Relaxed surfaces of Mn3Fe2K2O10 (C2/m)

Miller indices refer to the conventional cell with roughly a = 5.0 Å, b = 14.6 Å, c = 6.6 Å, beta = 105.0°. A slab's termination, or an adsorbate's site, needn't be the most stable one. Unless it was free, the lattice is the bulk crystal's, which may come from another functional.

A (001) slab (4 Fe, 4 K, 6 Mn and 20 O atoms, net moment 2 μB), relaxed in r2SCAN+U:
34
Lattice="5.0593 0 0 -2.5296 7.2721 0 0 0 28.3476" pbc="T T F"
K 0.86 1.473 8.074
O 1.603 0.011 9.977
O 4.271 1.432 9.997
O 1.635 2.937 9.986
O -0.884 4.247 9.965
O 1.773 5.808 9.967
Mn 2.53 4.347 10.932
Fe -0.005 5.799 10.903
Mn -0.009 2.898 10.981
Mn 2.52 7.241 10.992
Fe 2.523 1.425 11.074
O 0.881 4.276 11.932
O -1.767 5.778 11.943
O 0.742 1.443 11.995
O 3.41 2.986 11.97
O 0.929 7.228 12.023
K 1.707 5.491 14.137
K 4.277 1.781 14.21
O -0.004 0.044 16.325
O 2.691 1.495 16.404
O 0.044 2.996 16.415
O 2.574 4.286 16.378
O 0.183 5.829 16.352
Fe -1.598 5.847 17.274
Mn 3.464 0.031 17.356
Fe 0.93 1.474 17.444
Mn 3.454 2.925 17.416
Mn 0.934 4.374 17.367
O 4.211 1.464 18.381
O 1.809 3.025 18.382
O -0.71 4.335 18.362
O 1.713 5.84 18.351
O -0.679 7.261 18.37
K 0.065 5.799 20.274

A (001) slab (4 Fe, 4 K, 6 Mn and 20 O atoms, net moment 1.2 μB), relaxed in r2SCAN+U with the first 12 atoms held:
34
Lattice="5.0593 0 0 -2.5296 7.2721 0 0 0 26.1828" pbc="T T F"
Mn 0 0 10.977
Fe 2.53 1.444 10.977
Mn 0 2.912 10.977
Mn 2.53 4.361 10.977
Fe 0 5.828 10.977
O 3.461 0 12.009
O 0.762 1.461 11.968
O 3.414 2.986 11.964
O 0.885 4.286 11.964
O -1.767 5.812 11.968
K 4.257 1.762 14.174
K 1.727 5.51 14.174
K 0.807 1.763 7.992
K -1.722 5.509 7.992
O 1.597 0 9.887
O 4.278 1.478 9.949
O 1.749 5.794 9.949
O 1.651 2.987 9.962
O -0.878 4.285 9.962
O 5.029 0 16.216
O 2.642 1.469 16.286
O 0.053 2.959 16.311
O 2.582 4.313 16.311
O 0.113 5.803 16.286
Mn 3.447 0 17.257
Fe 0.919 1.459 17.328
Mn 3.448 2.915 17.318
Mn 0.918 4.357 17.318
Fe -1.611 5.813 17.328
O 1.82 0 18.22
O 4.232 1.438 18.223
O 1.702 5.834 18.223
O 1.808 2.984 18.251
O -0.722 4.288 18.251
